Relaxed surfaces of Zn7MgSn2Pb2O8 (P1)

Miller indices refer to the conventional cell with roughly a = 5.2 Å, b = 3.2 Å, c = 18.3 Å, alpha = 87.4°, beta = 90.3°, gamma = 89.9°. A slab's termination, or an adsorbate's site, needn't be the most stable one. Unless it was free, the lattice is the bulk crystal's, which may come from another functional.

A (001) slab (1 Mg, 8 O, 2 Pb, 2 Sn and 7 Zn atoms), relaxed in r2SCAN+rVV10 with the first 9 atoms held:
20
Lattice="3.2453 0 0 0.0141 5.1983 0 0 0 30.4326" pbc="T T F"
Sn 1.693 3.701 12.096
Zn 1.616 0.631 13.896
O 1.632 2.58 14.05
O 3.24 0.031 14.884
Zn 0.01 3.246 14.956
Zn 3.245 0.661 16.751
O 0.009 2.635 16.815
O 1.622 0.042 17.68
Zn 1.632 3.268 17.721
Pb 1.116 1.35 7.323
Pb 2.595 3.926 8.778
Sn 1.172 1.253 10.507
Zn 1.623 0.645 19.568
O 1.631 2.627 19.578
O 0.001 0.039 20.479
Zn 3.254 3.272 20.451
Zn 3.246 0.672 22.424
O 0.008 2.661 22.361
Mg 1.631 3.399 23.025
O 1.623 0.065 23.24

A (001) slab (1 Mg, 8 O, 2 Pb, 2 Sn and 7 Zn atoms), relaxed in r2SCAN+rVV10 with the first 12 atoms held:
20
Lattice="3.2453 0 0 0.0141 5.1983 0 0 0 30.8818" pbc="T T F"
O 3.24 0.031 11.529
Zn 0.01 3.246 11.601
Zn 3.245 0.661 13.396
O 0.009 2.635 13.46
O 1.622 0.042 14.324
Zn 1.632 3.268 14.366
Zn 1.622 0.666 16.188
O 1.632 2.643 16.235
O 3.245 0.049 17.108
Zn 0.01 3.273 17.137
Zn 3.242 0.68 18.979
O 0.014 2.664 19.033
Sn 3.241 0.344 7.971
Sn 1.626 2.968 8.554
Zn 1.619 0.561 10.501
O 1.631 2.605 10.681
O 1.621 0.034 19.849
Mg 1.636 3.289 19.904
Pb 1.62 0.618 22.189
Pb 3.251 3.263 23.307
